Relaxed surfaces of Sc27GeN25 (P4mm)

Miller indices refer to the conventional cell with roughly a = 4.5 Å, c = 31.6 Å. A slab's termination, or an adsorbate's site, needn't be the most stable one. Unless it was free, the lattice is the bulk crystal's, which may come from another functional.

A (100) slab (3 Ge, 75 N and 81 Sc atoms), relaxed in r2SCAN with the first 53 atoms held:
159
Lattice="4.4883 0 0 0 31.5284 0 0 0 26.1209" pbc="T T F"
Sc 0 0.002 11.938
N 0 2.152 11.938
Sc 2.244 2.21 11.938
Sc 0 4.448 11.938
N 2.244 4.358 11.938
N 0 6.661 11.938
Sc 2.244 6.734 11.938
N 2.244 8.919 11.938
Sc 0 8.96 11.938
N 0 11.18 11.938
Sc 2.244 11.205 11.938
Sc 0 13.444 11.938
N 2.244 13.434 11.938
N 0 15.691 11.938
Sc 2.244 15.687 11.938
Sc 0 17.929 11.938
N 2.244 17.945 11.938
N 0 20.203 11.938
Sc 2.244 20.173 11.938
Sc 0 22.41 11.938
N 2.244 22.458 11.938
N 0 24.733 11.938
Sc 2.244 24.656 11.938
Sc 0 26.874 11.938
N 2.244 26.992 11.938
Sc 2.244 29.132 11.938
N 0 29.402 11.938
Ge 2.244 0.431 14.183
Sc 0 2.21 14.183
N 0 4.358 14.183
Sc 2.244 4.559 14.183
Sc 0 6.734 14.183
N 2.244 6.653 14.183
N 0 8.919 14.183
Sc 2.244 8.974 14.183
Sc 0 11.205 14.183
N 2.244 11.177 14.183
N 0 13.434 14.183
Sc 2.244 13.446 14.183
Sc 0 15.687 14.183
N 2.244 15.689 14.183
N 0 17.945 14.183
Sc 2.244 17.931 14.183
Sc 0 20.173 14.183
N 2.244 20.198 14.183
Sc 2.244 22.42 14.183
N 0 22.458 14.183
Sc 0 24.656 14.183
N 2.244 24.699 14.183
Sc 2.244 26.924 14.183
N 0 26.992 14.183
Sc 0 29.132 14.183
N 2.244 29.101 14.183
Sc 2.244 2.297 7.372
N 0 2.147 7.484
N 2.244 4.366 7.491
Sc 0 4.493 7.522
N 0 6.655 7.476
Sc 2.244 6.757 7.489
N 2.244 8.911 7.479
Sc 0 8.978 7.504
N 0 11.174 7.48
Sc 2.244 11.216 7.501
N 2.244 13.432 7.482
Sc 0 13.45 7.502
N 0 15.691 7.483
Sc 2.244 15.688 7.502
Sc 0 17.926 7.502
N 2.244 17.948 7.482
N 0 20.21 7.483
Sc 2.244 20.166 7.501
Sc 0 22.402 7.5
N 2.244 22.469 7.475
Sc 2.244 24.647 7.506
N 0 24.746 7.488
Sc 0 26.875 7.508
N 2.244 27.01 7.467
Sc 0 31.506 7.459
Sc 2.244 29.123 7.621
N 0 29.396 7.605
Ge 2.244 0.446 9.664
Sc 0 2.207 9.675
N 0 4.386 9.666
Sc 2.244 4.562 9.706
Sc 0 6.737 9.702
N 2.244 6.675 9.672
N 0 8.933 9.671
Sc 2.244 8.972 9.697
Sc 0 11.204 9.695
N 2.244 11.187 9.671
N 0 13.439 9.672
Sc 2.244 13.445 9.693
Sc 0 15.688 9.692
N 2.244 15.689 9.673
N 0 17.94 9.672
Sc 2.244 17.931 9.692
Sc 0 20.174 9.692
N 2.244 20.19 9.671
N 0 22.443 9.672
Sc 2.244 22.418 9.693
Sc 0 24.656 9.693
N 2.244 24.679 9.669
Sc 2.244 26.901 9.713
N 0 26.953 9.686
Sc 0 29.127 9.725
N 2.244 29.063 9.72
N 0 2.201 16.402
Sc 2.244 2.246 16.379
Sc 0 4.456 16.42
Sc 2.244 6.739 16.417
N 2.244 8.942 16.449
Sc 0 8.97 16.42
N 0 11.19 16.448
Sc 2.244 11.211 16.425
Sc 0 13.449 16.427
N 2.244 13.439 16.446
N 0 15.687 16.445
Sc 2.244 15.689 16.428
Sc 0 17.928 16.428
N 2.244 17.934 16.443
N 0 20.183 16.441
Sc 2.244 20.168 16.427
Sc 0 22.4 16.425
N 2.244 22.429 16.436
Sc 2.244 24.641 16.423
N 0 24.695 16.435
Sc 0 26.845 16.415
N 2.244 26.931 16.422
Sc 0 0.019 16.525
N 2.244 4.423 16.455
N 0 6.69 16.457
Sc 2.244 29.118 16.474
N 0 29.4 16.466
Ge 2.244 0.638 18.568
Sc 0 2.231 18.614
Sc 2.244 4.604 18.627
N 2.244 6.662 18.641
Sc 0 6.776 18.608
N 0 8.916 18.646
Sc 2.244 9.004 18.617
Sc 0 11.227 18.617
N 2.244 11.173 18.641
N 0 13.427 18.638
Sc 2.244 13.46 18.619
Sc 0 15.694 18.619
N 2.244 15.678 18.636
N 0 17.93 18.634
Sc 2.244 17.93 18.618
Sc 0 20.164 18.619
N 2.244 20.174 18.633
N 0 22.424 18.624
Sc 2.244 22.401 18.615
Sc 0 24.618 18.621
N 2.244 24.631 18.629
N 0 26.911 18.603
Sc 2.244 26.857 18.606
N 2.244 28.941 18.567
N 0 4.351 18.688
Sc 0 29.006 18.655

A (001) slab (1 Ge, 25 N and 27 Sc atoms), relaxed in r2SCAN with the first 40 atoms held:
53
Lattice="4.4883 0 0 0 4.4883 0 0 0 44.2999" pbc="T T F"
N 2.244 0 11.806
N 0 2.244 11.806
Sc 0 0 11.896
Sc 2.244 2.244 12.007
N 0 0 14.109
N 2.244 2.244 14.101
Sc 2.244 0 14.182
Sc 0 2.244 14.182
Sc 0 0 16.408
N 2.244 0 16.367
N 0 2.244 16.367
Sc 2.244 2.244 16.422
N 0 0 18.628
N 2.244 2.244 18.625
Sc 2.244 0 18.653
Sc 0 2.244 18.653
Sc 0 0 20.892
N 2.244 0 20.882
N 0 2.244 20.882
Sc 2.244 2.244 20.894
N 0 0 23.139
Sc 2.244 0 23.135
Sc 0 2.244 23.135
N 2.244 2.244 23.137
Sc 0 0 25.377
N 2.244 0 25.393
N 0 2.244 25.393
Sc 2.244 2.244 25.379
Sc 2.244 0 27.621
Sc 0 2.244 27.621
N 2.244 2.244 27.646
N 0 0 27.651
Sc 0 0 29.858
N 2.244 0 29.906
N 0 2.244 29.906
Sc 2.244 2.244 29.868
Sc 2.244 0 32.104
Sc 0 2.244 32.104
N 2.244 2.244 32.147
N 0 0 32.181
Sc 0 0 7.448
Ge 2.244 2.244 7.744
N 0 0 9.534
Sc 2.244 0 9.646
Sc 0 2.244 9.646
Sc 0 0 34.387
N 2.244 0 34.399
N 0 2.244 34.399
Sc 2.244 2.244 34.387
N 0 0 36.594
Sc 2.244 0 36.577
Sc 0 2.244 36.577
N 2.244 2.244 36.586

A (101) slab (3 Ge, 75 N and 81 Sc atoms), relaxed in r2SCAN with the first 77 atoms held:
159
Lattice="4.4883 0 0 0 31.8463 0 0 0 29.8113" pbc="T T F"
N 0 1.498 11.894
Sc 2.244 1.555 11.902
N 0 17.449 11.898
Sc 2.244 17.436 11.896
N 2.244 3.682 12.204
Sc 0 3.771 12.217
Sc 0 19.655 12.212
N 2.244 19.68 12.215
N 0 5.962 12.529
Sc 2.244 6.034 12.539
N 0 21.918 12.534
Sc 2.244 21.88 12.528
N 2.244 8.197 12.847
Sc 0 24.094 12.843
N 2.244 24.136 12.849
Sc 0 8.238 12.853
N 0 10.436 13.166
Sc 2.244 10.46 13.169
Sc 2.244 26.339 13.163
N 0 26.406 13.173
Sc 0 12.677 13.485
N 2.244 12.668 13.484
Sc 0 28.525 13.474
N 2.244 28.494 13.47
N 0 14.901 13.802
Sc 2.244 14.898 13.801
Ge 2.244 31.324 13.873
Sc 0 1.239 14.123
Sc 0 17.117 14.117
N 2.244 17.133 14.119
N 0 3.366 14.426
Sc 2.244 19.339 14.433
N 0 19.368 14.438
Sc 2.244 3.565 14.455
N 2.244 5.638 14.75
Sc 0 21.553 14.749
Sc 0 5.718 14.761
N 2.244 21.601 14.755
N 0 7.881 15.069
Sc 2.244 7.936 15.077
Sc 2.244 23.778 15.065
N 0 23.853 15.076
Sc 0 10.144 15.391
N 2.244 10.116 15.387
Sc 0 25.973 15.378
N 2.244 26.09 15.394
N 0 12.351 15.705
Sc 2.244 12.363 15.707
Sc 2.244 28.208 15.696
N 0 28.476 15.734
Sc 0 14.581 16.023
N 2.244 14.583 16.023
Sc 0 30.583 16.034
N 0 0.866 16.337
Sc 2.244 0.923 16.345
N 0 16.817 16.341
Sc 2.244 16.803 16.339
N 2.244 3.05 16.648
Sc 0 3.138 16.661
Sc 0 19.023 16.655
N 2.244 19.047 16.659
N 0 5.329 16.973
Sc 2.244 5.401 16.983
Sc 2.244 21.248 16.972
N 0 21.285 16.977
Sc 0 7.606 17.297
N 2.244 7.565 17.291
Sc 0 23.461 17.287
N 2.244 23.503 17.293
N 0 9.803 17.609
Sc 2.244 9.828 17.613
Sc 2.244 25.706 17.607
N 0 25.773 17.616
Sc 0 12.044 17.928
N 2.244 12.035 17.927
Sc 0 27.892 17.918
N 2.244 27.861 17.913
Sc 2.244 2.374 7.331
N 0 2.38 7.474
N 2.244 4.374 7.838
Sc 0 4.468 7.858
N 0 6.661 8.122
Sc 2.244 6.708 8.141
N 2.244 8.848 8.447
Sc 0 8.891 8.467
N 0 11.083 8.757
Sc 2.244 11.107 8.779
Sc 0 13.315 9.096
N 2.244 13.309 9.076
N 0 15.544 9.395
Sc 2.244 15.528 9.412
Ge 2.244 0.253 9.484
Sc 0 1.85 9.49
Sc 0 17.741 9.733
N 2.244 17.776 9.717
N 0 4.055 9.977
Sc 2.244 4.217 10.025
N 0 20.012 10.038
Sc 2.244 19.959 10.051
N 2.244 6.306 10.296
Sc 0 6.364 10.325
N 2.244 22.25 10.349
Sc 0 22.174 10.365
N 0 8.542 10.614
Sc 2.244 8.581 10.638
Sc 2.244 24.395 10.688
N 0 24.502 10.678
N 2.244 10.77 10.926
Sc 0 10.786 10.95
Sc 0 26.603 10.986
N 2.244 26.747 10.968
N 0 12.997 11.244
Sc 2.244 13.002 11.265
Sc 0 31.203 11.298
Sc 2.244 28.804 11.384
N 0 29.09 11.385
Sc 0 15.218 11.583
N 2.244 15.223 11.56
Sc 2.244 14.267 18.242
N 0 14.263 18.263
Sc 0 0.786 18.56
Sc 0 16.486 18.561
N 2.244 16.49 18.581
N 0 2.836 18.875
Sc 2.244 3.004 18.89
N 0 18.719 18.898
Sc 2.244 18.705 18.876
Sc 0 5.132 19.136
N 2.244 5.04 19.163
Sc 0 20.916 19.187
N 2.244 20.947 19.214
Ge 2.244 31.299 19.176
N 0 7.264 19.48
Sc 2.244 7.335 19.463
Sc 2.244 23.134 19.497
N 0 23.189 19.526
Sc 0 9.535 19.774
N 2.244 9.489 19.79
Sc 0 25.307 19.778
N 2.244 25.422 19.828
N 0 11.718 20.108
Sc 2.244 11.748 20.091
Sc 2.244 27.59 20.115
N 0 27.919 20.187
Sc 0 30.025 20.184
N 2.244 13.949 20.429
Sc 0 13.961 20.411
N 0 16.184 20.749
Sc 2.244 16.176 20.729
Sc 0 18.389 21.045
N 2.244 18.415 21.068
Sc 2.244 20.609 21.358
N 0 20.654 21.379
Sc 0 22.808 21.673
N 2.244 22.864 21.698
N 0 25.129 21.964
Sc 2.244 25.058 21.955
N 2.244 27.21 22.227
Sc 0 27.154 22.258

A (101) slab (5 Ge, 125 N and 135 Sc atoms), relaxed in r2SCAN with the first 77 atoms held:
265
Lattice="4.4883 0 0 0 31.8463 0 0 0 38.6984" pbc="T T F"
N 0 0.866 16.337
Sc 2.244 0.923 16.345
N 0 16.817 16.341
Sc 2.244 16.803 16.339
N 2.244 3.05 16.648
Sc 0 3.138 16.661
Sc 0 19.023 16.655
N 2.244 19.047 16.659
N 0 5.329 16.973
Sc 2.244 5.401 16.983
Sc 2.244 21.248 16.972
N 0 21.285 16.977
Sc 0 7.606 17.297
N 2.244 7.565 17.291
Sc 0 23.461 17.287
N 2.244 23.503 17.293
N 0 9.803 17.609
Sc 2.244 9.828 17.613
Sc 2.244 25.706 17.607
N 0 25.773 17.616
Sc 0 12.044 17.928
N 2.244 12.035 17.927
Sc 0 27.892 17.918
N 2.244 27.861 17.913
N 0 14.269 18.245
Sc 2.244 14.265 18.245
Ge 2.244 30.691 18.316
Sc 0 0.607 18.567
Sc 0 16.485 18.561
N 2.244 16.5 18.563
N 0 2.733 18.87
Sc 2.244 2.932 18.898
N 0 18.736 18.881
Sc 2.244 18.706 18.877
N 2.244 5.006 19.193
Sc 0 5.085 19.205
Sc 0 20.921 19.192
N 2.244 20.969 19.199
N 0 7.248 19.512
Sc 2.244 7.303 19.52
Sc 2.244 23.145 19.509
N 0 23.221 19.52
Sc 0 9.511 19.835
N 2.244 9.484 19.831
Sc 0 25.34 19.821
N 2.244 25.457 19.838
N 0 11.719 20.149
Sc 2.244 27.576 20.14
Sc 2.244 11.73 20.151
N 0 27.843 20.178
Sc 0 13.949 20.466
N 2.244 13.951 20.467
Sc 0 29.951 20.478
N 0 0.233 20.781
Sc 2.244 0.29 20.789
N 0 16.184 20.785
Sc 2.244 16.17 20.783
N 2.244 2.417 21.092
Sc 0 2.506 21.104
Sc 0 18.39 21.099
N 2.244 18.415 21.102
N 0 4.697 21.416
Sc 2.244 4.769 21.426
Sc 2.244 20.615 21.415
N 0 20.653 21.421
N 2.244 6.932 21.734
Sc 0 6.973 21.74
Sc 0 22.829 21.731
N 2.244 22.871 21.737
N 0 9.171 22.053
Sc 2.244 9.195 22.056
N 0 25.141 22.06
Sc 2.244 25.074 22.05
Sc 0 11.412 22.372
N 2.244 11.403 22.371
N 2.244 27.229 22.357
Sc 0 27.26 22.361
Sc 2.244 2.373 7.328
N 0 2.372 7.475
N 2.244 4.365 7.842
Sc 0 4.466 7.863
N 0 6.65 8.131
Sc 2.244 6.706 8.15
N 2.244 8.84 8.452
Sc 0 8.892 8.473
N 0 11.077 8.757
Sc 2.244 11.11 8.781
Sc 0 13.32 9.093
N 2.244 13.306 9.072
N 0 15.541 9.388
Sc 2.244 15.535 9.407
Ge 2.244 0.254 9.504
Sc 0 1.841 9.48
Sc 0 17.748 9.722
N 2.244 17.776 9.705
N 0 4.032 9.982
Sc 2.244 4.212 10.032
N 0 20.015 10.025
Sc 2.244 19.964 10.039
N 2.244 6.299 10.301
Sc 0 6.367 10.337
N 2.244 22.254 10.34
Sc 0 22.176 10.355
N 0 8.541 10.616
Sc 2.244 8.587 10.645
Sc 2.244 24.396 10.681
N 0 24.507 10.677
N 2.244 10.772 10.925
Sc 0 10.793 10.953
Sc 0 26.601 10.996
N 2.244 26.749 10.976
N 0 13.002 11.239
Sc 2.244 13.01 11.265
Sc 0 31.187 11.273
Sc 2.244 28.792 11.392
N 0 29.094 11.397
Sc 0 15.226 11.578
N 2.244 15.229 11.553
N 0 1.468 11.942
Sc 2.244 1.529 11.938
Sc 2.244 17.444 11.894
N 0 17.456 11.871
Sc 0 3.728 12.206
N 2.244 3.675 12.199
Sc 0 19.662 12.211
N 2.244 19.684 12.187
N 0 5.969 12.526
N 0 21.915 12.508
Sc 2.244 21.883 12.53
Sc 2.244 6.037 12.553
N 2.244 8.207 12.846
Sc 0 24.101 12.85
N 2.244 24.133 12.824
Sc 0 8.245 12.868
N 0 10.447 13.16
Sc 2.244 10.471 13.18
Sc 2.244 26.33 13.191
N 0 26.393 13.162
Sc 0 12.687 13.493
N 2.244 12.677 13.476
N 2.244 28.482 13.471
Sc 0 28.563 13.498
N 0 14.908 13.792
Sc 2.244 14.905 13.806
Ge 2.244 31.274 13.917
Sc 0 1.192 14.1
Sc 0 17.123 14.122
N 2.244 17.136 14.109
N 0 3.357 14.424
Sc 2.244 19.343 14.44
N 0 19.367 14.428
Sc 2.244 3.557 14.458
N 2.244 5.641 14.743
N 2.244 21.599 14.745
Sc 0 5.708 14.761
Sc 0 21.558 14.756
N 0 7.886 15.064
Sc 2.244 7.936 15.084
N 0 23.848 15.07
Sc 2.244 23.777 15.08
Sc 0 10.147 15.398
N 2.244 10.123 15.381
Sc 0 25.979 15.389
N 2.244 26.087 15.389
N 0 12.357 15.698
Sc 2.244 12.367 15.713
Sc 2.244 28.216 15.723
N 0 28.473 15.749
Sc 0 14.585 16.028
N 2.244 14.586 16.015
Sc 0 30.578 16.081
N 0 13.633 22.693
Sc 2.244 13.635 22.681
Ge 2.244 30.081 22.856
Sc 0 15.853 22.995
N 2.244 15.86 23.008
Sc 0 31.83 23.041
N 0 2.126 23.343
N 0 18.09 23.324
Sc 2.244 18.071 23.308
Sc 2.244 2.309 23.352
Sc 0 4.465 23.64
Sc 0 20.279 23.617
N 2.244 20.315 23.637
N 2.244 4.397 23.651
Sc 2.244 22.502 23.93
N 0 6.641 23.964
Sc 2.244 6.684 23.955
N 0 22.564 23.951
Sc 0 24.688 24.231
Sc 0 8.894 24.268
N 2.244 8.871 24.28
N 2.244 24.795 24.258
N 0 11.098 24.598
Sc 2.244 11.111 24.586
Sc 2.244 26.94 24.56
N 0 27.22 24.607
Sc 0 13.326 24.901
N 2.244 13.321 24.915
Sc 0 29.335 24.994
N 0 15.545 25.231
Sc 2.244 15.54 25.216
N 0 31.476 25.321
Sc 2.244 31.545 25.305
Sc 0 17.75 25.528
N 2.244 17.765 25.546
N 2.244 1.849 25.609
Sc 0 1.94 25.566
Sc 2.244 19.967 25.835
N 0 4.126 25.892
Sc 2.244 4.184 25.866
N 0 19.992 25.855
Sc 0 22.166 26.133
Sc 0 6.386 26.175
N 2.244 6.35 26.204
N 2.244 22.196 26.159
Sc 2.244 24.416 26.442
N 0 8.573 26.52
Sc 2.244 8.595 26.495
N 0 24.459 26.465
Sc 0 26.581 26.727
N 2.244 26.552 26.735
Sc 0 10.803 26.814
N 2.244 10.792 26.837
Sc 2.244 13.014 27.132
N 0 13.011 27.156
Sc 0 15.224 27.447
N 2.244 15.23 27.472
Sc 0 31.431 27.506
N 0 1.631 27.803
Sc 2.244 1.813 27.816
Sc 2.244 17.435 27.758
N 0 17.452 27.785
Sc 0 3.933 28.047
Ge 2.244 30.05 28.047
N 2.244 3.837 28.071
Sc 0 19.639 28.063
N 2.244 19.673 28.093
N 0 6.046 28.38
Sc 2.244 6.12 28.363
N 0 21.91 28.393
Sc 2.244 21.852 28.359
Sc 0 24.022 28.627
Sc 0 8.306 28.673
N 2.244 8.261 28.689
N 2.244 24.142 28.677
Sc 2.244 26.303 28.946
N 0 10.482 29.007
Sc 2.244 10.505 28.99
N 0 26.629 29.01
Sc 0 28.73 28.983
Sc 0 12.709 29.306
N 2.244 12.705 29.325
N 0 14.932 29.641
Sc 2.244 14.917 29.62
Sc 0 17.125 29.933
N 2.244 17.158 29.956
Sc 2.244 19.342 30.238
N 0 19.394 30.259
Sc 0 21.54 30.542
N 2.244 21.605 30.564
Sc 2.244 23.792 30.809
N 0 23.867 30.814
Sc 0 25.893 31.092
N 2.244 25.949 31.057

A (101) slab (3 Ge, 75 N and 81 Sc atoms), relaxed in r2SCAN with the first 79 atoms held:
159
Lattice="4.4883 0 0 0 31.8463 0 0 0 30.092" pbc="T T F"
N 0 14.901 11.822
Sc 2.244 14.898 11.822
Ge 2.244 31.324 11.894
Sc 0 1.239 12.144
Sc 0 17.117 12.138
N 2.244 17.133 12.14
N 0 3.366 12.447
Sc 2.244 3.565 12.475
Sc 2.244 19.339 12.454
N 0 19.368 12.458
N 2.244 5.638 12.771
Sc 0 5.718 12.782
Sc 0 21.553 12.769
N 2.244 21.601 12.776
N 0 7.881 13.09
Sc 2.244 7.936 13.098
Sc 2.244 23.778 13.086
N 0 23.853 13.097
Sc 0 10.144 13.412
N 2.244 10.116 13.408
Sc 0 25.973 13.399
N 2.244 26.09 13.415
N 0 12.351 13.726
Sc 2.244 12.363 13.728
Sc 2.244 28.208 13.717
N 0 28.476 13.755
Sc 0 14.581 14.044
N 2.244 14.583 14.044
Sc 0 30.583 14.055
N 0 0.866 14.358
Sc 2.244 0.923 14.366
N 0 16.817 14.362
Sc 2.244 16.803 14.36
N 2.244 3.05 14.669
Sc 0 3.138 14.682
Sc 0 19.023 14.676
N 2.244 19.047 14.68
N 0 5.329 14.993
Sc 2.244 5.401 15.004
Sc 2.244 21.248 14.993
N 0 21.285 14.998
Sc 0 7.606 15.317
N 2.244 7.565 15.312
Sc 0 23.461 15.308
N 2.244 23.503 15.314
N 0 9.803 15.63
Sc 2.244 9.828 15.634
Sc 2.244 25.706 15.627
N 0 25.773 15.637
Sc 0 12.044 15.949
N 2.244 12.035 15.948
Sc 0 27.892 15.939
N 2.244 27.861 15.934
N 0 14.269 16.266
Sc 2.244 14.265 16.265
Ge 2.244 30.691 16.337
Sc 0 0.607 16.588
Sc 0 16.485 16.581
N 2.244 16.5 16.584
N 0 2.733 16.891
Sc 2.244 2.932 16.919
N 0 18.736 16.902
Sc 2.244 18.706 16.898
N 2.244 5.006 17.214
Sc 0 5.085 17.225
Sc 0 20.921 17.213
N 2.244 20.969 17.22
N 0 7.248 17.533
Sc 2.244 7.303 17.541
Sc 2.244 23.145 17.53
N 0 23.221 17.54
Sc 0 25.34 17.842
Sc 0 9.511 17.856
N 2.244 9.484 17.852
N 2.244 25.457 17.859
N 0 11.719 18.17
Sc 2.244 11.73 18.171
Sc 2.244 27.576 18.16
N 0 27.843 18.198
Ge 2.244 0.423 7.57
Sc 0 1.993 7.7
N 0 4.062 7.97
Sc 2.244 4.293 8.076
N 2.244 6.313 8.357
Sc 0 6.414 8.409
N 0 8.535 8.673
Sc 2.244 8.61 8.715
Sc 0 10.802 9.028
N 2.244 10.762 8.997
N 0 12.991 9.319
Sc 2.244 13.007 9.34
Sc 0 31.439 9.315
N 2.244 15.217 9.642
Sc 0 15.215 9.66
N 0 1.573 9.923
Sc 2.244 1.623 9.984
N 0 17.445 9.964
Sc 2.244 17.432 9.977
Sc 0 3.805 10.249
N 2.244 3.778 10.194
Sc 0 19.648 10.292
N 2.244 19.671 10.28
N 0 6.012 10.526
Sc 2.244 6.053 10.577
N 0 21.903 10.603
Sc 2.244 21.869 10.609
N 2.244 8.237 10.851
Sc 0 8.257 10.887
Sc 0 24.073 10.916
N 2.244 24.104 10.91
N 0 10.459 11.17
Sc 2.244 10.471 11.197
Sc 2.244 26.301 11.24
N 0 26.354 11.251
Sc 0 12.684 11.512
N 2.244 12.682 11.487
Sc 0 28.426 11.544
N 2.244 28.396 11.567
Sc 0 30.009 18.349
Sc 0 13.947 18.485
N 2.244 13.94 18.504
N 0 0.236 18.772
N 0 16.164 18.818
Sc 2.244 16.164 18.804
Sc 2.244 0.379 18.885
Sc 0 2.56 19.049
N 2.244 2.433 19.075
Sc 0 18.38 19.121
N 2.244 18.385 19.133
N 0 4.688 19.404
Sc 2.244 4.794 19.405
N 0 20.606 19.442
Sc 2.244 20.594 19.433
N 2.244 6.92 19.718
Sc 0 6.997 19.701
Sc 0 22.806 19.755
N 2.244 22.815 19.76
N 0 9.158 20.033
Sc 2.244 9.214 20.02
N 0 25.047 20.044
Sc 2.244 25.018 20.038
Sc 0 11.427 20.335
N 2.244 11.387 20.349
N 2.244 27.162 20.412
Sc 0 27.18 20.451
N 0 13.617 20.669
Sc 2.244 13.64 20.656
N 2.244 15.844 20.987
Sc 0 15.852 20.972
N 0 18.067 21.3
Sc 2.244 18.065 21.288
Sc 0 20.272 21.602
N 2.244 20.282 21.618
N 0 22.483 21.92
Sc 2.244 22.473 21.91
Sc 0 24.668 22.241
N 2.244 24.689 22.249
N 0 26.791 22.484
Sc 2.244 26.764 22.477
